Relaxed structures from a DFT study of Hf on Al's site at the intrinsic stacking fault on (111) in Al (Fm-3m)

They can include metastable forms, forms that only their symmetry keeps from distorting, and reference structures, such as a clean host or a free molecule. Many lattices were held, and may come from another functional. Learned potentials proposed many of the starting structures, and made any amorphous part.

A periodic cell with the fault and a point defect at one site (131 Al and 1 Hf atoms), relaxed in r2SCAN:
132
Lattice="8.4618 -4.8854 0 0 9.7708 0 0 0 25.3872" pbc="T T T"
Al 5.64 -3.257 2.275
Al 8.46 -3.256 2.275
Al 4.234 -0.816 2.272
Al 7.051 -0.813 2.275
Al 2.822 1.629 2.275
Al 5.642 1.629 2.275
Al 1.41 4.074 2.272
Al 4.232 4.072 2.275
Al 7.049 4.07 2.272
Al 0 6.513 2.275
Al 2.821 6.513 2.275
Al 1.41 8.955 2.275
Al 2.823 -1.629 4.575
Al 5.643 -1.63 4.577
Al 1.41 0.814 4.587
Al 4.233 0.812 4.575
Al 7.051 0.814 4.572
Al 0.001 3.259 4.575
Al 2.82 3.259 4.575
Al 5.639 3.256 4.577
Al 8.459 3.256 4.575
Al 1.41 5.702 4.577
Al 4.231 5.7 4.572
Al 7.05 5.698 4.575
Al 4.239 -2.444 6.874
Al 7.056 -2.445 6.874
Al 2.826 -0.003 6.895
Al 5.646 -0.006 6.874
Al 1.41 2.45 6.895
Al 4.227 2.44 6.874
Al 7.044 2.441 6.874
Al 0.003 4.893 6.874
Al 2.818 4.893 6.874
Al 5.636 4.879 6.874
Al 8.456 4.882 6.895
Al 1.41 7.333 6.874
Al 8.455 -3.253 9.193
Al 4.253 -0.827 9.178
Al 7.062 -0.813 9.171
Al 2.827 1.632 9.193
Al 5.637 1.619 9.171
Al 8.456 1.637 9.171
Al 1.41 4.097 9.178
Al 4.22 4.072 9.171
Al 7.029 4.058 9.178
Al 2.827 6.523 9.171
Al 5.646 6.504 9.171
Al 1.41 8.949 9.193
Al 5.634 -1.624 11.492
Al 8.439 -1.594 11.503
Al 4.272 0.817 11.503
Al 7.051 0.814 11.497
Al 8.443 3.22 11.503
Al 2.843 3.292 11.503
Al 5.649 3.261 11.492
Al 1.41 5.691 11.492
Al 4.231 5.7 11.497
Al 7.01 5.702 11.503
Al 2.839 8.105 11.503
Hf 1.41 0.814 11.588
Al 4.251 -0.826 13.838
Al 7.047 -0.808 13.837
Al 5.649 1.629 13.837
Al 8.458 1.622 13.837
Al 1.41 4.095 13.838
Al 4.235 4.077 13.837
Al 7.031 4.059 13.838
Al 2.824 6.507 13.837
Al 5.634 6.514 13.837
Al 8.42 -3.233 13.882
Al 2.862 1.652 13.882
Al 1.41 8.909 13.882
Al 2.83 -1.632 16.15
Al 4.239 0.808 16.15
Al 0.002 3.267 16.15
Al 2.819 3.267 16.15
Al 8.452 3.253 16.15
Al 7.044 5.693 16.15
Al 5.643 -1.63 16.155
Al 1.41 0.814 16.189
Al 7.051 0.814 16.154
Al 5.639 3.256 16.155
Al 1.41 5.702 16.155
Al 4.231 5.7 16.154
Al 4.238 -2.446 18.459
Al 7.051 -2.443 18.45
Al 2.831 -0.006 18.45
Al 5.648 -0.004 18.459
Al 4.231 2.443 18.45
Al 7.045 2.439 18.459
Al 1.41 2.455 18.45
Al 0 4.893 18.459
Al 2.82 4.893 18.459
Al 5.635 4.881 18.459
Al 8.451 4.879 18.45
Al 1.41 7.328 18.45
Al 5.643 -3.256 20.76
Al 8.46 -3.256 20.754
Al 4.234 -0.816 20.764
Al 7.052 -0.816 20.76
Al 2.823 1.63 20.754
Al 5.64 1.629 20.76
Al 1.41 4.075 20.764
Al 4.231 4.07 20.76
Al 7.048 4.069 20.764
Al 0.001 6.515 20.76
Al 2.819 6.515 20.76
Al 1.41 8.954 20.754
Al 7.049 -4.071 23.062
Al 5.642 -1.629 23.058
Al 8.46 -1.627 23.062
Al 1.41 0.814 23.061
Al 4.233 0.815 23.062
Al 7.051 0.814 23.056
Al 2.822 3.259 23.062
Al 5.64 3.257 23.058
Al 1.41 5.7 23.058
Al 4.231 5.7 23.056
Al -0.001 8.14 23.062
Al 2.821 8.14 23.062
Al 4.231 -2.442 25.359
Al 7.05 -2.442 25.364
Al 2.823 -0.001 25.361
Al 5.641 0 25.359
Al 1.41 2.445 25.361
Al 4.232 2.443 25.364
Al 7.051 2.443 25.359
Al 0 4.885 25.359
Al 2.82 4.885 25.359
Al 5.641 4.885 25.359
Al 8.46 4.884 25.361
Al 1.41 7.327 25.364

A periodic cell with the fault and a point defect at one site (131 Al and 1 Hf atoms), relaxed in r2SCAN:
132
Lattice="8.4618 -4.8854 0 0 9.7708 0 0 0 25.3872" pbc="T T T"
Al 5.641 -3.257 2.268
Al 8.46 -3.259 2.271
Al 4.234 -0.815 2.271
Al 7.055 -0.816 2.273
Al 2.821 1.628 2.281
Al 5.643 1.626 2.271
Al 1.411 4.074 2.271
Al 4.23 4.074 2.271
Al 7.048 4.069 2.273
Al 0 6.514 2.268
Al 2.821 6.518 2.273
Al 1.407 8.956 2.271
Al 2.821 -1.623 4.566
Al 5.65 -1.63 4.567
Al 1.404 0.811 4.586
Al 4.237 0.811 4.586
Al 7.057 0.807 4.567
Al 0.005 3.254 4.566
Al 2.821 3.264 4.586
Al 5.636 3.254 4.566
Al 8.453 3.255 4.567
Al 1.413 5.708 4.567
Al 4.228 5.708 4.567
Al 7.046 5.693 4.567
Al 7.059 -2.453 6.871
Al 4.236 -2.431 6.871
Al 2.821 -0.006 6.888
Al 5.663 -0.013 6.875
Al 1.405 2.446 6.888
Al 4.236 2.446 6.888
Al 7.044 2.432 6.871
Al 0.013 4.884 6.871
Al 2.821 4.911 6.875
Al 5.628 4.884 6.871
Al 8.44 4.873 6.875
Al 1.405 7.34 6.871
Al 5.641 -3.257 9.183
Al 8.421 -3.265 9.189
Al 4.258 -0.846 9.189
Al 7.056 -0.817 9.18
Al 5.682 1.621 9.189
Al 1.397 4.11 9.189
Al 4.245 4.11 9.189
Al 7.047 4.069 9.18
Al 0 6.514 9.183
Al 2.821 6.519 9.18
Al 1.383 8.925 9.189
Hf 2.821 1.628 9.272
Al 5.643 -1.635 11.514
Al 8.443 -1.617 11.511
Al 7.058 0.816 11.514
Al 5.66 3.268 11.511
Al 8.46 3.251 11.514
Al 1.406 5.704 11.514
Al 4.235 5.704 11.514
Al 7.045 5.701 11.514
Al 2.821 8.12 11.511
Al 1.372 0.792 11.56
Al 4.269 0.792 11.56
Al 2.821 3.301 11.56
Al 5.641 -3.257 13.841
Al 8.452 -3.252 13.836
Al 4.232 -0.825 13.836
Al 7.046 -0.811 13.843
Al 5.651 1.633 13.836
Al 1.402 4.077 13.836
Al 4.24 4.077 13.836
Al 7.057 4.074 13.843
Al 0 6.514 13.841
Al 2.821 6.508 13.843
Al 1.41 8.946 13.836
Al 2.821 1.628 13.876
Al 1.399 0.808 16.15
Al 4.242 0.808 16.15
Al 2.821 3.27 16.15
Al 5.647 -1.632 16.16
Al 8.46 -1.627 16.151
Al 7.057 0.811 16.16
Al 5.643 3.258 16.151
Al 8.456 3.254 16.16
Al 1.41 5.706 16.16
Al 4.231 5.706 16.16
Al 7.046 5.696 16.16
Al 2.821 8.14 16.151
Al 2.821 -0.002 18.445
Al 1.409 2.444 18.445
Al 4.232 2.444 18.445
Al 4.229 -2.442 18.452
Al 7.053 -2.442 18.452
Al 5.645 -0.002 18.455
Al 7.05 2.444 18.452
Al 0 4.884 18.452
Al 2.821 4.889 18.455
Al 5.641 4.884 18.452
Al 8.458 4.883 18.455
Al 1.412 7.329 18.452
Al 5.641 -3.257 20.752
Al 8.46 -3.256 20.758
Al 4.231 -0.816 20.758
Al 7.053 -0.815 20.753
Al 2.821 1.628 20.758
Al 5.643 1.629 20.758
Al 1.409 4.072 20.758
Al 4.232 4.072 20.758
Al 7.05 4.071 20.753
Al 0 6.514 20.752
Al 2.821 6.515 20.753
Al 1.41 8.955 20.758
Al 7.052 -4.071 23.054
Al 5.641 -1.628 23.054
Al 8.461 -1.628 23.057
Al 1.409 0.813 23.056
Al 4.232 0.813 23.056
Al 7.051 0.814 23.054
Al 2.821 3.259 23.056
Al 5.642 3.257 23.057
Al 1.41 5.699 23.054
Al 4.231 5.699 23.054
Al 0 8.142 23.054
Al 2.821 8.141 23.057
Al 7.05 -2.442 25.357
Al 2.821 -0.002 25.356
Al 5.644 -0.002 25.356
Al 8.461 0.001 25.357
Al 1.409 2.444 25.356
Al 4.232 2.444 25.356
Al 7.053 2.443 25.357
Al 2.821 4.889 25.356
Al 5.642 4.886 25.357
Al 8.459 4.884 25.356
Al 1.41 7.327 25.357
Al 4.231 7.327 25.357

A periodic cell with the fault and a point defect at one site (131 Al and 1 Hf atoms), relaxed in r2SCAN:
132
Lattice="8.4618 -4.8854 0 0 9.7708 0 0 0 25.3872" pbc="T T T"
Al 5.643 -3.258 2.259
Al 1.422 -0.821 2.268
Al 4.238 -0.821 2.263
Al 7.054 -0.804 2.263
Al 0 1.642 2.268
Al 2.818 1.627 2.259
Al 5.631 1.626 2.263
Al 1.408 4.081 2.263
Al 4.224 4.064 2.263
Al 7.04 4.065 2.268
Al 0 6.516 2.259
Al 2.83 6.511 2.263
Al 7.036 -4.062 4.552
Al 2.837 -1.638 4.573
Al 5.651 -1.627 4.567
Al 1.425 0.823 4.552
Al 4.228 0.805 4.567
Al 7.045 0.822 4.567
Al 5.625 3.247 4.573
Al 0 3.276 4.573
Al 2.811 3.259 4.567
Al 1.417 5.707 4.567
Al 4.234 5.69 4.567
Al 0 8.125 4.552
Al 4.23 -2.442 6.893
Al 7.033 -2.413 6.892
Hf 0 0 6.878
Al 2.856 0.001 6.892
Al 5.641 0 6.896
Al 4.232 2.443 6.893
Al 7.034 2.412 6.892
Al 1.428 2.473 6.892
Al 0 4.884 6.893
Al 2.821 4.885 6.896
Al 5.606 4.886 6.892
Al 1.427 7.297 6.892
Al 5.624 -3.247 9.206
Al 1.422 -0.821 9.22
Al 4.227 -0.803 9.211
Al 7.044 -0.823 9.211
Al 0 1.642 9.22
Al 2.838 1.638 9.206
Al 5.653 1.626 9.211
Al 1.418 4.062 9.211
Al 4.235 4.082 9.211
Al 7.04 4.064 9.22
Al 0 6.494 9.206
Al 2.809 6.512 9.211
Al 7.041 -4.065 11.511
Al 2.817 -1.626 11.529
Al 5.632 -1.623 11.527
Al 1.421 0.82 11.511
Al 4.24 0.819 11.527
Al 7.051 0.804 11.527
Al 0 3.253 11.529
Al 2.83 3.263 11.527
Al 5.645 3.259 11.529
Al 1.411 5.689 11.527
Al 4.221 5.705 11.527
Al 0 8.13 11.511
Al 5.639 -3.255 13.845
Al 1.413 -0.816 13.832
Al 0 1.632 13.832
Al 2.823 1.63 13.845
Al 7.049 4.069 13.832
Al 0 6.511 13.845
Al 4.234 -0.816 13.852
Al 7.051 -0.811 13.852
Al 5.638 1.626 13.852
Al 1.411 4.075 13.852
Al 4.227 4.07 13.852
Al 2.823 6.512 13.852
Al 7.051 -4.071 16.146
Al 1.411 0.815 16.146
Al 0 8.141 16.146
Al 2.822 -1.629 16.156
Al 5.641 -1.629 16.155
Al 4.23 0.815 16.155
Al 7.052 0.815 16.155
Al 0 3.258 16.156
Al 2.821 3.256 16.155
Al 5.64 3.256 16.156
Al 1.409 5.7 16.155
Al 4.232 5.7 16.155
Al 4.23 -2.442 18.446
Al 7.05 -2.442 18.45
Al 2.822 0.001 18.45
Al 5.641 0 18.446
Al 1.412 2.444 18.45
Al 4.232 2.443 18.446
Al 7.052 2.441 18.45
Al 0 4.884 18.446
Al 2.821 4.885 18.446
Al 5.639 4.887 18.45
Al 1.41 7.326 18.45
Al 0 0 18.451
Al 4.23 -0.814 20.749
Al 7.052 -0.815 20.749
Al 5.642 1.629 20.749
Al 1.41 4.07 20.749
Al 4.232 4.071 20.749
Al 2.82 6.515 20.749
Al 5.64 -3.256 20.753
Al 1.413 -0.816 20.752
Al 0 1.631 20.752
Al 2.822 1.629 20.753
Al 7.049 4.07 20.752
Al 0 6.512 20.753
Al 7.05 -4.07 23.05
Al 2.823 -1.63 23.049
Al 5.641 -1.628 23.049
Al 1.412 0.815 23.05
Al 4.231 0.815 23.049
Al 7.052 0.814 23.049
Al 0 3.259 23.049
Al 2.821 3.257 23.049
Al 5.639 3.256 23.049
Al 1.41 5.699 23.049
Al 4.23 5.7 23.049
Al 0 8.14 23.05
Al 7.051 -2.439 25.35
Al 2.824 -0.001 25.35
Al 5.641 0 25.349
Al 1.411 2.446 25.35
Al 7.049 2.441 25.35
Al 2.821 4.885 25.349
Al 5.638 4.884 25.35
Al 1.413 7.326 25.35
Al 4.234 -2.444 25.352
Al 0 0 25.354
Al 4.228 2.441 25.352
Al 0 4.889 25.352

A periodic cell with the fault and a point defect at one site (131 Al and 1 Hf atoms), relaxed in r2SCAN:
132
Lattice="8.4618 -4.8854 0 0 9.7708 0 0 0 25.3872" pbc="T T T"
Al 5.641 -3.257 2.281
Al 8.428 -3.256 2.281
Al 4.247 -0.844 2.281
Al 7.052 -0.814 2.281
Hf 2.821 1.628 2.274
Al 5.675 1.629 2.281
Al 1.393 4.1 2.281
Al 4.248 4.1 2.281
Al 7.051 4.071 2.281
Al 0 6.514 2.281
Al 2.821 6.514 2.281
Al 1.394 8.927 2.281
Al 7.056 -4.061 4.604
Al 5.63 -1.63 4.604
Al 8.443 -1.618 4.599
Al 1.395 0.805 4.611
Al 4.247 0.805 4.611
Al 7.047 0.824 4.604
Al 2.821 3.275 4.611
Al 5.66 3.268 4.599
Al 1.404 5.691 4.604
Al 4.238 5.691 4.604
Al 0.011 8.141 4.604
Al 2.821 8.121 4.599
Al 7.044 -2.436 6.912
Al 0.003 0.002 6.916
Al 2.821 -0.012 6.902
Al 5.638 0.002 6.916
Al 8.452 0.003 6.912
Al 1.399 2.449 6.902
Al 4.242 2.449 6.902
Al 7.059 2.449 6.912
Al 2.821 4.882 6.916
Al 5.65 4.888 6.912
Al 1.412 7.319 6.912
Al 4.229 7.319 6.912
Al 5.641 -3.257 9.206
Al 8.459 -3.257 9.206
Al 4.232 -0.816 9.206
Al 7.049 -0.813 9.205
Al 2.821 1.628 9.201
Al 5.643 1.629 9.206
Al 1.409 4.073 9.206
Al 4.232 4.073 9.206
Al 7.054 4.073 9.205
Al 0 6.514 9.206
Al 2.821 6.511 9.205
Al 1.409 8.954 9.206
Al 5.642 -1.628 11.514
Al 8.461 -1.628 11.517
Al 1.407 0.813 11.515
Al 4.234 0.813 11.515
Al 7.052 0.813 11.514
Al 2.821 3.26 11.515
Al 5.642 3.258 11.517
Al 8.461 3.257 11.514
Al 1.411 5.701 11.514
Al 4.23 5.701 11.514
Al 7.051 5.699 11.514
Al 2.821 8.141 11.517
Al 5.641 -3.257 13.831
Al 8.459 -3.256 13.836
Al 4.231 -0.817 13.836
Al 7.051 -0.814 13.832
Al 2.821 1.628 13.841
Al 5.644 1.63 13.836
Al 1.408 4.073 13.836
Al 4.233 4.073 13.836
Al 7.052 4.072 13.832
Al 0 6.514 13.831
Al 2.821 6.513 13.832
Al 1.41 8.954 13.836
Al 7.052 -4.072 16.141
Al 5.641 -1.628 16.141
Al 8.459 -1.627 16.143
Al 1.408 0.813 16.144
Al 4.233 0.813 16.144
Al 7.051 0.814 16.141
Al 2.821 3.26 16.144
Al 5.643 3.258 16.143
Al 1.411 5.699 16.141
Al 4.23 5.699 16.141
Al 0 8.143 16.141
Al 2.821 8.14 16.143
Al 4.231 -2.443 18.436
Al 7.051 -2.443 18.436
Al 2.821 -0.003 18.438
Al 5.643 -0.001 18.436
Al 1.408 2.444 18.438
Al 4.234 2.444 18.438
Al 7.052 2.443 18.436
Al 0 4.886 18.436
Al 2.821 4.888 18.436
Al 5.642 4.886 18.436
Al 8.459 4.884 18.436
Al 1.41 7.328 18.436
Al 5.641 -3.257 20.741
Al 8.458 -3.258 20.74
Al 4.233 -0.817 20.74
Al 7.054 -0.816 20.742
Al 2.821 1.628 20.745
Al 5.645 1.628 20.74
Al 1.409 4.075 20.74
Al 4.232 4.075 20.74
Al 7.049 4.07 20.742
Al 0 6.514 20.741
Al 2.821 6.517 20.742
Al 1.408 8.954 20.74
Al 2.821 -1.627 23.034
Al 5.651 -1.631 23.039
Al 1.399 0.808 23.046
Al 4.242 0.808 23.046
Al 7.059 0.807 23.039
Al 0.001 3.256 23.034
Al 2.821 3.27 23.046
Al 5.64 3.256 23.034
Al 8.452 3.254 23.039
Al 1.413 5.709 23.039
Al 4.228 5.709 23.039
Al 7.044 5.693 23.039
Al 7.056 -2.452 25.344
Al 4.237 -2.435 25.344
Al 2.821 -0.019 25.331
Al 5.66 -0.011 25.349
Al 7.047 2.434 25.344
Al 1.394 2.452 25.331
Al 4.248 2.452 25.331
Al 0.01 4.886 25.344
Al 2.821 4.907 25.349
Al 5.631 4.886 25.344
Al 8.443 4.875 25.349
Al 1.404 7.336 25.344

A periodic cell with the fault and a point defect at one site (131 Al and 1 Hf atoms), relaxed in r2SCAN:
132
Lattice="8.4618 -4.8854 0 0 9.7708 0 0 0 25.3872" pbc="T T T"
Al 5.623 -3.247 2.296
Al 1.428 -0.825 2.312
Al 4.227 -0.806 2.299
Al 7.046 -0.822 2.299
Al 0 1.649 2.312
Al 2.839 1.639 2.296
Al 5.65 1.627 2.299
Al 1.416 4.064 2.299
Al 4.234 4.08 2.299
Al 7.034 4.061 2.312
Al 0 6.493 2.296
Al 2.812 6.513 2.299
Al 7.04 -4.065 4.597
Al 2.819 -1.627 4.609
Al 5.631 -1.626 4.603
Al 1.421 0.821 4.597
Al 4.238 0.822 4.603
Al 7.054 0.804 4.603
Al 0 3.255 4.609
Al 2.831 3.259 4.603
Al 5.643 3.258 4.609
Al 1.407 5.69 4.603
Al 4.224 5.707 4.603
Al 0 8.129 4.597
Al 4.228 -2.441 6.905
Al 7.049 -2.44 6.907
Al 0 0 6.901
Al 2.824 0 6.907
Al 5.641 0 6.906
Al 1.412 2.445 6.907
Al 4.234 2.444 6.905
Al 7.05 2.44 6.907
Al 0 4.882 6.905
Al 2.821 4.885 6.906
Al 5.638 4.886 6.907
Al 1.412 7.325 6.907
Al 5.639 -3.256 9.203
Al 1.413 -0.816 9.202
Al 4.232 -0.814 9.203
Al 7.051 -0.813 9.203
Al 0 1.632 9.202
Al 2.822 1.629 9.203
Al 5.641 1.627 9.203
Al 1.411 4.072 9.203
Al 4.23 4.071 9.203
Al 7.048 4.069 9.202
Al 0 6.512 9.203
Al 2.821 6.513 9.203
Al 7.049 -4.07 11.509
Al 2.823 -1.63 11.509
Al 5.642 -1.629 11.51
Al 1.412 0.815 11.509
Al 4.23 0.813 11.51
Al 7.051 0.815 11.51
Al 0 3.259 11.509
Al 2.819 3.257 11.51
Al 5.639 3.256 11.509
Al 1.411 5.701 11.51
Al 4.232 5.699 11.51
Al 0 8.14 11.509
Al 5.639 -3.256 13.829
Al 1.412 -0.815 13.829
Al 4.23 -0.813 13.827
Al 7.051 -0.815 13.827
Al 0 1.631 13.829
Al 2.823 1.63 13.829
Al 5.642 1.629 13.827
Al 1.411 4.07 13.827
Al 4.232 4.072 13.827
Al 7.049 4.07 13.829
Al 0 6.512 13.829
Al 2.819 6.514 13.827
Al 7.048 -4.069 16.136
Al 2.822 -1.629 16.135
Al 5.641 -1.627 16.135
Al 1.413 0.816 16.136
Al 4.232 0.814 16.135
Al 7.051 0.813 16.135
Al 0 3.259 16.135
Al 2.821 3.258 16.135
Al 5.639 3.256 16.135
Al 1.411 5.699 16.135
Al 4.23 5.699 16.135
Al 0 8.139 16.136
Al 4.234 -2.444 18.433
Al 7.05 -2.44 18.431
Al 0 0 18.437
Al 2.824 0 18.431
Al 5.641 0 18.432
Al 1.412 2.446 18.431
Al 4.228 2.441 18.433
Al 7.049 2.44 18.431
Al 0 4.889 18.433
Al 2.821 4.885 18.432
Al 5.638 4.885 18.431
Al 1.412 7.326 18.431
Al 5.643 -3.258 20.729
Al 1.421 -0.821 20.741
Al 4.238 -0.822 20.735
Al 7.054 -0.804 20.735
Al 0 1.641 20.741
Al 2.819 1.627 20.729
Al 5.631 1.626 20.735
Al 1.407 4.081 20.735
Al 4.224 4.064 20.735
Al 7.04 4.065 20.741
Al 0 6.516 20.729
Al 2.831 6.511 20.735
Al 7.034 -4.061 23.026
Al 2.839 -1.639 23.042
Al 5.65 -1.627 23.039
Al 1.428 0.825 23.026
Al 4.227 0.806 23.039
Al 7.046 0.822 23.039
Al 5.623 3.247 23.042
Al 0 3.278 23.042
Al 2.812 3.258 23.039
Al 1.416 5.707 23.039
Al 4.234 5.691 23.039
Al 0 8.122 23.026
Al 4.231 -2.443 25.363
Al 7.034 -2.413 25.363
Hf 0 0 25.363
Al 2.855 0 25.363
Al 5.641 0 25.363
Al 4.231 2.443 25.363
Al 7.034 2.413 25.363
Al 1.427 2.472 25.363
Al 0 4.885 25.363
Al 2.821 4.885 25.363
Al 5.607 4.885 25.363
Al 1.427 7.299 25.363
